Computed properties of CuCdHgGaS4 (I-4)

CuCdHgGaS4 was derived from CuHg2GaSe4 (I-42m; itself a constructed crystal) by replacing 50% of the Hg by Cd in an ordered pattern, then replacing Se by S.

Structure relaxed by r2SCAN in the program VASP. Also run on that structure: G0W0@HSE06 (VASP). Relaxed separately: PBEsol (Quantum ESPRESSO).

Computing times, on virtual CPUs of a shared Intel Xeon server
Method | k-points | One run
r2SCAN (VASP) | 6×6×6 | not given
r2SCAN (GPAW) | 6×6×6 | 12 min on 8 CPUs
PBEsol (Quantum ESPRESSO) | 6×6×6 | not given
mBJ (VASP) | 6×6×6 | not given
LMBJ (VASP) | 6×6×6 | not given
HSE06 (VASP) | 4×4×4 | not given
G0W0@HSE06 (VASP) | 3×3×3 | not given
evGW0@r2SCAN (VASP) | 3×3×3 | not given
One run is the wall time to compute the 8-atom cell from scratch, at fixed geometry with those k-points, plus any analysis of its bands, orbitals and charges, which differs between methods.

The G0W0@HSE06 gap is rough, as its basis and k-mesh aren't fully converged. Spin-orbit coupling is left out of the properties listed below, though the crystal holds Hg. The formation energy's elemental references include the S8 molecule.

Property | r2SCAN | G0W0@HSE06 | PBEsol
Band gap (eV) | 0.60 | 1.45 | 0.28
Formation energy (eV/atom) | −0.586 | n/a | −0.492
Volume per atom (Å³) | 21.97 | n/a | 21.40
Harmonic-mean electron mass (m_e) | 0.105 | n/a | n/a
Harmonic-mean hole mass (m_e) | 0.50 | n/a | n/a

In r2SCAN the gap is direct; the valence edge is mainly Cu d and S p. The self-consistent evGW0@r2SCAN in the program VASP gives a band gap of 0.99 eV. LMBJ in the program VASP disagrees on the harmonic-mean electron mass, giving 0.201 m_e.

At 0 K, the machine-learned potential PET-OMAD-S finds no imaginary vibration in a supercell of 64 atoms.

data_CuCdHgGaS4
_symmetry_space_group_name_H-M 'I-4'
_symmetry_Int_Tables_number 82
_cell_length_a 5.551
_cell_length_b 5.551
_cell_length_c 11.412
_cell_angle_alpha 90
_cell_angle_beta 90
_cell_angle_gamma 90
loop_
_atom_site_label
_atom_site_fract_x
_atom_site_fract_y
_atom_site_fract_z
Cu1 0 0 0
Ga1 0 0 0.5
S1 0.2535 0.2497 0.1076
Cd1 0.5 0 0.25
Hg1 0 0.5 0.25